Relaxed point defects in AgC6F5 (Cmcm)

Each is one defect in a periodic cell, named by the atoms that it adds and removes. Nearby atoms may have rearranged, and its site needn't be the most stable one. Unless it was free, the lattice is the bulk crystal's, which may come from another functional.

F in place of one C atom (Ag8C47F41, charge +2, atomic moments summing to 0.7 μB), loosely relaxed in r2SCAN+rVV10:
96
Lattice="0 0 11.034 -9.6771 0 5.517 0 -11.2783 0" pbc="T T T"
F -2.274 -6.481 1.344
C -1.124 -7.166 1.362
C -1.198 -8.558 1.557
C -0.134 -9.405 1.685
F -2.438 -9.023 1.729
Ag -0.168 -0.004 2.766
C -6.019 -8.096 4.026
C -4.84 -7.339 3.978
C -6.03 -9.472 4.104
C -3.662 -8.094 4.078
F -2.46 -7.468 4.058
F -2.331 -4.574 4.134
C -1.191 -3.86 4.14
C -1.201 -2.479 4.134
F -2.412 -1.877 4.118
C -0.038 -1.7 4.119
C -4.83 -10.168 4.177
F -2.467 -10.151 4.237
C -3.632 -9.471 4.185
F -4.836 -0.224 4.21
Ag -4.889 -5.721 5.435
Ag -9.26 -0.081 5.423
Ag -0.017 -0.027 5.531
C -8.664 -9.799 6.689
C -9.653 -6.431 6.841
F -0.131 -5.448 6.839
F -9.673 -5.131 6.79
F -4.944 -11.168 6.932
C -0.047 -9.609 6.914
C -1.244 -8.881 6.934
C -1.296 -7.5 6.907
F -5.751 -7.157 6.918
F -8.459 -6.938 6.878
F -2.471 -6.836 6.929
C -0.107 -6.784 6.861
F -7.243 -3.977 6.851
C -4.863 -4.047 6.877
F -2.485 -3.884 6.882
C -6.057 -3.324 6.871
C -3.692 -3.279 6.892
C -6.098 -1.944 6.889
C -3.695 -1.895 6.905
F -7.278 -1.276 6.886
C -4.911 -1.225 6.912
F -2.549 -1.191 6.895
F -7.411 -9.573 6.977
F -2.428 -9.534 6.989
Ag -0.03 -0.049 8.233
Ag -4.885 -5.737 8.299
F -7.193 -10.157 9.63
F -7.22 -7.459 9.636
F -9.618 -5.86 9.594
F -0.12 -5.907 9.61
C -0.072 -4.569 9.572
C -9.649 -4.522 9.642
F -7.288 -4.462 9.646
F -2.432 -4.477 9.638
C -8.462 -3.802 9.647
C -1.248 -3.834 9.602
C -1.177 -2.454 9.62
C -8.514 -2.421 9.64
F -7.331 -1.768 9.64
C -4.83 -10.147 9.724
C -6.04 -9.461 9.689
C -6.028 -8.082 9.717
F -2.347 -1.782 9.664
F -4.822 -0.201 9.702
C -3.629 -9.447 9.796
C -3.664 -8.069 9.809
F -2.468 -7.434 9.839
C -4.85 -7.321 9.791
F -2.465 -10.123 9.868
Ag -4.846 -5.557 11.043
F -7.424 -6.734 12.335
F -4.803 -10.967 12.447
F -7.346 -9.429 12.392
C -8.559 -8.83 12.395
C -8.565 -7.448 12.366
C -4.8 -3.857 12.399
F -7.181 -3.73 12.384
F -2.415 -3.713 12.407
C -5.983 -3.103 12.395
C -3.619 -3.097 12.406
C -6.008 -1.722 12.406
C -3.602 -1.717 12.416
F -7.164 -1.036 12.398
C -4.805 -1.026 12.425
F -2.444 -1.018 12.417
Ag -4.82 -5.572 13.755
F -7.22 -7.481 15.047
F -7.187 -10.169 15.128
F -7.39 -4.657 15.079
C -8.519 -3.926 15.068
C -8.493 -2.547 15.074
F -7.271 -1.958 15.086
C -9.644 -1.753 15.109

F in place of one C atom (Ag8C47F41, charge -2, atomic moments summing to 0.6 μB), loosely relaxed in r2SCAN+rVV10:
96
Lattice="0 0 11.034 -9.6771 0 5.517 0 -11.2783 0" pbc="T T T"
C -0.247 -9.677 1.354
C -1.359 -8.805 1.4
C -0.999 -7.453 1.528
F -1.858 -6.406 1.592
Ag -4.745 -5.527 2.742
Ag -0.063 -11.206 2.806
C -5.915 -8.092 3.802
C -5.917 -9.472 3.88
C -4.764 -7.316 3.919
C -4.713 -10.123 4.079
C -3.59 -8.029 4.117
F -2.397 -4.475 4.12
C -0.035 -4.523 4.126
C -1.223 -3.811 4.119
C -1.18 -2.43 4.119
F -2.388 -1.8 4.096
C -0.004 -1.685 4.128
F -4.682 -0.192 4.11
C -3.542 -9.405 4.197
F -2.401 -7.376 4.224
F -0.046 -5.86 4.152
F -7.324 -4.524 4.184
F -2.369 -10.064 4.324
Ag -0.005 -11.213 5.504
F -8.182 -8.692 5.514
Ag -5 -5.753 5.506
C -8.758 -8.717 6.81
F -4.881 -11.069 6.862
C -0.065 -9.526 6.895
F -5.51 -7.503 6.872
C -0.252 -6.703 6.911
F -0.331 -5.36 6.92
C -4.962 -3.972 6.909
F -2.58 -3.88 6.909
F -7.338 -3.781 6.911
C -6.109 -3.188 6.899
C -3.783 -3.237 6.897
C -3.723 -1.856 6.877
C -6.113 -1.805 6.88
F -2.541 -1.197 6.866
F -7.265 -1.098 6.869
C -4.904 -1.131 6.873
F -2.445 -9.551 7
C -1.285 -8.848 6.959
C -1.4 -7.472 6.977
F -2.599 -6.865 7.034
F -8.586 -6.227 6.977
C -9.308 -7.366 7.107
F -7.684 -9.108 7.59
Ag -5.031 -5.762 8.271
C -1.178 -2.468 9.641
F -2.392 -1.85 9.625
C -0.01 -1.711 9.617
F -4.656 -0.209 9.637
C -4.728 -10.142 9.681
F -2.374 -10.014 9.677
C -3.572 -9.391 9.703
F -7.352 -4.528 9.687
F -2.372 -4.524 9.71
C -0.009 -4.548 9.728
C -8.51 -3.836 9.66
C -1.206 -3.849 9.696
C -8.522 -2.454 9.658
F -7.301 -1.85 9.669
F -7.064 -10.299 9.798
C -5.961 -9.523 9.75
C -6.013 -8.144 9.807
C -3.67 -8.018 9.794
F -7.241 -7.575 9.82
C -4.879 -7.334 9.845
F -2.495 -7.333 9.843
F -0.007 -5.886 9.758
Ag -0.104 -11.24 10.961
Ag -4.865 -5.542 11.036
F -7.595 -6.537 12.244
F -7.381 -9.231 12.28
C -8.624 -8.691 12.347
C -8.692 -7.312 12.338
F -5.017 -10.94 12.377
F -7.24 -3.779 12.436
C -4.855 -3.827 12.41
F -2.483 -3.603 12.397
C -6.053 -3.116 12.416
C -3.714 -3.027 12.392
C -6.131 -1.738 12.4
C -3.74 -1.646 12.38
F -7.32 -1.101 12.395
C -4.964 -0.999 12.386
F -2.609 -0.917 12.365
F -2.658 -9.207 12.505
Ag -9.668 -11.232 13.779
F -7.097 -7.473 14.62
F -7.026 -10.222 14.757
F -7.306 -1.845 15.139
C -8.491 -3.847 15.211
C -8.519 -2.466 15.161
